Relaxed structures: Al0.0625Ga0.9375N/GaN on AlN(0001)

Each layer is strained to the substrate's lattice, and an alloy is one quasirandom cell.

A superlattice of the two layers (Al2Ga46N48), relaxed in r2SCAN:
96
Lattice="6.204 0 0 -3.102 5.3728 0 0 0 31.4233" pbc="T T T"
N 3.102 3.582 0.636
N 1.517 0.915 0.657
N 4.687 0.915 0.657
N 0 3.542 0.657
Al 0 1.791 1.306
Ga 3.102 1.789 1.315
Ga -1.55 4.478 1.315
Ga 1.55 4.478 1.315
N 0 1.791 3.195
N 3.102 1.791 3.254
N -1.551 4.477 3.254
N 1.551 4.477 3.254
Ga 1.544 0.9 3.922
Ga 4.66 0.9 3.922
Ga 0 3.573 3.922
Ga 3.102 3.582 3.934
N 1.549 0.897 5.864
N 4.655 0.897 5.864
N 0 3.579 5.864
N 3.102 3.582 5.875
Ga 3.102 1.788 6.548
Ga -1.549 4.479 6.548
Ga 1.549 4.479 6.548
Ga 0 1.791 6.551
N 0 1.791 8.487
N 3.102 1.787 8.492
N -1.548 4.479 8.492
N 1.548 4.479 8.492
Ga 1.549 0.897 9.176
Ga 4.655 0.897 9.176
Ga 0 3.579 9.176
Ga 3.102 3.582 9.162
N 1.517 0.915 11.122
N 4.687 0.915 11.122
N 0 3.543 11.122
N 3.102 3.582 11.099
Al 0 1.791 11.768
Ga 3.102 1.79 11.78
Ga -1.55 4.478 11.78
Ga 1.55 4.478 11.78
N 0 1.791 13.656
N 3.102 1.791 13.718
N -1.551 4.477 13.718
N 1.551 4.477 13.718
Ga 1.543 0.9 14.384
Ga 4.661 0.9 14.384
Ga 0 3.573 14.384
Ga 3.102 3.582 14.397
N 1.548 0.897 16.327
N 4.656 0.897 16.327
N 0 3.578 16.327
N 3.102 3.582 16.335
Ga 0 1.791 17.015
Ga 3.102 1.789 17.009
Ga -1.55 4.478 17.009
Ga 1.55 4.478 17.009
N 0 1.791 18.956
N 3.102 1.79 18.952
N -1.55 4.478 18.952
N 1.55 4.478 18.952
Ga 1.552 0.895 19.636
Ga 4.652 0.895 19.636
Ga 0 3.582 19.636
Ga 3.102 3.582 19.633
N 1.551 0.895 21.578
N 4.653 0.895 21.578
N 0 3.582 21.578
N 3.102 3.582 21.576
Ga 0 1.791 22.259
Ga 3.102 1.791 22.259
Ga -1.551 4.477 22.259
Ga 1.551 4.477 22.259
N 0 1.791 24.2
N 3.102 1.792 24.2
N -1.552 4.477 24.2
N 1.552 4.477 24.2
Ga 1.551 0.895 24.881
Ga 4.653 0.895 24.881
Ga 0 3.582 24.881
Ga 3.102 3.582 24.884
N 1.551 0.895 26.823
N 4.653 0.895 26.823
N 0 3.582 26.823
N 3.102 3.582 26.827
Ga 0 1.791 27.502
Ga 3.102 1.79 27.506
Ga -1.55 4.478 27.506
Ga 1.55 4.478 27.506
N 0 1.791 29.441
N 3.102 1.788 29.45
N -1.548 4.479 29.45
N 1.548 4.479 29.45
Ga 1.548 0.897 30.133
Ga 4.656 0.897 30.133
Ga 0 3.579 30.133
Ga 3.102 3.582 30.124

A superlattice of the two layers (AlGa47N48), relaxed in r2SCAN:
96
Lattice="6.204 0 0 -3.102 5.3728 0 0 0 31.4233" pbc="T T T"
N 0 1.791 0.637
N 3.102 1.791 0.637
N -1.551 4.477 0.637
N 1.551 4.477 0.637
Ga 1.551 0.895 1.316
Ga 4.653 0.895 1.316
Ga 0 3.582 1.316
Ga 3.102 3.582 1.318
N 1.551 0.895 3.256
N 4.653 0.895 3.256
N 0 3.582 3.256
N 3.102 3.582 3.26
Ga 0 1.791 3.934
Ga 3.102 1.79 3.939
Ga -1.55 4.478 3.939
Ga 1.55 4.478 3.939
N 0 1.791 5.872
N 3.102 1.788 5.881
N -1.549 4.479 5.881
N 1.549 4.479 5.881
Ga 1.548 0.897 6.563
Ga 4.656 0.897 6.563
Ga 0 3.579 6.563
Ga 3.102 3.582 6.553
N 1.517 0.915 8.508
N 4.687 0.915 8.508
N 0 3.542 8.508
N 3.102 3.582 8.487
Al 0 1.791 9.156
Ga 3.102 1.79 9.164
Ga -1.55 4.478 9.164
Ga 1.55 4.478 9.164
N 0 1.791 11.042
N 3.102 1.791 11.102
N -1.551 4.477 11.102
N 1.551 4.477 11.102
Ga 1.543 0.9 11.768
Ga 4.661 0.9 11.768
Ga 0 3.573 11.768
Ga 3.102 3.582 11.779
N 1.548 0.897 13.709
N 4.656 0.897 13.709
N 0 3.579 13.709
N 3.102 3.582 13.717
Ga 0 1.791 14.397
Ga 3.102 1.79 14.39
Ga -1.55 4.478 14.39
Ga 1.55 4.478 14.39
N 0 1.791 16.336
N 3.102 1.79 16.331
N -1.55 4.478 16.331
N 1.55 4.478 16.331
Ga 1.552 0.895 17.014
Ga 4.652 0.895 17.014
Ga 0 3.583 17.014
Ga 3.102 3.582 17.011
N 1.551 0.895 18.954
N 4.653 0.895 18.954
N 0 3.582 18.954
N 3.102 3.582 18.953
Ga 0 1.791 19.635
Ga 3.102 1.791 19.635
Ga -1.551 4.477 19.635
Ga 1.551 4.477 19.635
N 0 1.791 21.576
N 3.102 1.791 21.576
N -1.551 4.477 21.576
N 1.551 4.477 21.576
Ga 1.551 0.895 22.256
Ga 4.653 0.895 22.256
Ga 0 3.582 22.256
Ga 3.102 3.582 22.257
N 1.551 0.895 24.196
N 4.653 0.895 24.196
N 0 3.582 24.196
N 3.102 3.582 24.197
Ga 0 1.791 24.877
Ga 3.102 1.791 24.877
Ga -1.551 4.477 24.877
Ga 1.551 4.477 24.877
N 0 1.791 26.817
N 3.102 1.791 26.817
N -1.551 4.477 26.817
N 1.551 4.477 26.817
Ga 1.551 0.896 27.498
Ga 4.653 0.896 27.498
Ga 0 3.582 27.498
Ga 3.102 3.582 27.498
N 1.551 0.895 29.439
N 4.653 0.895 29.439
N 0 3.582 29.439
N 3.102 3.582 29.439
Ga 0 1.791 30.12
Ga 3.102 1.791 30.119
Ga -1.551 4.477 30.119
Ga 1.551 4.477 30.119
